Relaxed crystal structures

PbO (Pbcm), relaxed in vdW-DF-cx:
{"group": "Pbcm", "cell": {"a": 5.866, "b": 5.449, "c": 4.761}, "sites": [["Pb", "4d", 0.2332, 0.0075, 0.25], ["O", "4d", 0.1399, 0.4134, 0.25]]}

PbHgO2 (R-3m), relaxed in vdW-DF-cx:
{"group": "R-3m", "cell": {"a": 3.815, "c": 19.528}, "sites": [["Pb", "3a", 0, 0, 0], ["Hg", "3b", 0, 0, 0.5], ["O", "6c", 0, 0, 0.3989]]}

Pb3TeO6 (C2/m), relaxed in vdW-DF-cx:
{"group": "C2/m", "cell": {"a": 10.041, "b": 5.842, "c": 6.295, "beta": 122.57}, "sites": [["Pb", "2a", 0, 0, 0], ["Pb", "4i", 0.2408, 0, 0.71], ["Te", "2d", 0, 0.5, 0.5], ["O", "4i", 0.2912, 0, 0.196], ["O", "8j", 0.0705, 0.2636, 0.3578]]}

Pr2PbO (P4/nmm), relaxed in vdW-DF-cx:
{"group": "P4/nmm", "origin": 2, "cell": {"a": 4.684, "c": 9.167}, "sites": [["Pr", "2a", 0.75, 0.25, 0], ["Pr", "2c", 0.25, 0.25, 0.3367], ["Pb", "2c", 0.25, 0.25, 0.7027], ["O", "2c", 0.25, 0.25, 0.0776]]}

BaPbO2 (C2/c), relaxed in vdW-DF-cx:
{"group": "C2/c", "cell": {"a": 7.895, "b": 7.656, "c": 6.404, "beta": 126.4}, "sites": [["Ba", "4e", 0, 0.133, 0.25], ["Pb", "4e", 0, 0.6208, 0.25], ["O", "8f", 0.2118, 0.4262, 0.2534]]}

Tb2PbO (P4/nmm), relaxed in vdW-DF-cx:
{"group": "P4/nmm", "origin": 2, "cell": {"a": 4.489, "c": 8.769}, "sites": [["Tb", "2a", 0.75, 0.25, 0], ["Tb", "2c", 0.25, 0.25, 0.3332], ["Pb", "2c", 0.25, 0.25, 0.7005], ["O", "2c", 0.25, 0.25, 0.0734]]}

Pb3Ti2O7 (I4/mmm), relaxed in vdW-DF-cx:
{"group": "I4/mmm", "cell": {"a": 3.912, "c": 20.685}, "sites": [["Pb", "2a", 0, 0, 0], ["Pb", "4e", 0, 0, 0.186], ["Ti", "4e", 0, 0, 0.4034], ["O", "2b", 0, 0, 0.5], ["O", "4e", 0, 0, 0.3088], ["O", "8g", 0, 0.5, 0.0956]]}

PbTiO3 (Pm-3m), relaxed in vdW-DF-cx:
{"group": "Pm-3m", "cell": {"a": 3.927}, "sites": [["Pb", "1a", 0, 0, 0], ["Ti", "1b", 0.5, 0.5, 0.5], ["O", "3c", 0, 0.5, 0.5]]}

PbAuO2 (P-1), relaxed in vdW-DF-cx:
{"group": "P-1", "cell": {"a": 3.614, "b": 5.531, "c": 6.788, "alpha": 86.68, "beta": 83.96, "gamma": 88.95}, "sites": [["Pb", "2i", 0.3097, 0.5104, 0.2535], ["Au", "1a", 0, 0, 0], ["Au", "1b", 0, 0, 0.5], ["O", "2i", 0.1316, 0.8195, 0.7519], ["O", "2i", 0.2245, 0.3121, 0.5636]]}

PbNdO (P4/nmm), relaxed in vdW-DF-cx:
{"group": "P4/nmm", "origin": 2, "cell": {"a": 4.082, "c": 8.08}, "sites": [["Pb", "2c", 0.25, 0.25, 0.4144], ["Nd", "2c", 0.25, 0.25, 0.8598], ["O", "2a", 0.75, 0.25, 0]]}

PbO2 (Pa-3), relaxed in vdW-DF-cx:
{"group": "Pa-3", "cell": {"a": 5.396}, "sites": [["Pb", "4a", 0, 0, 0], ["O", "8c", 0.3381, 0.3381, 0.3381]]}
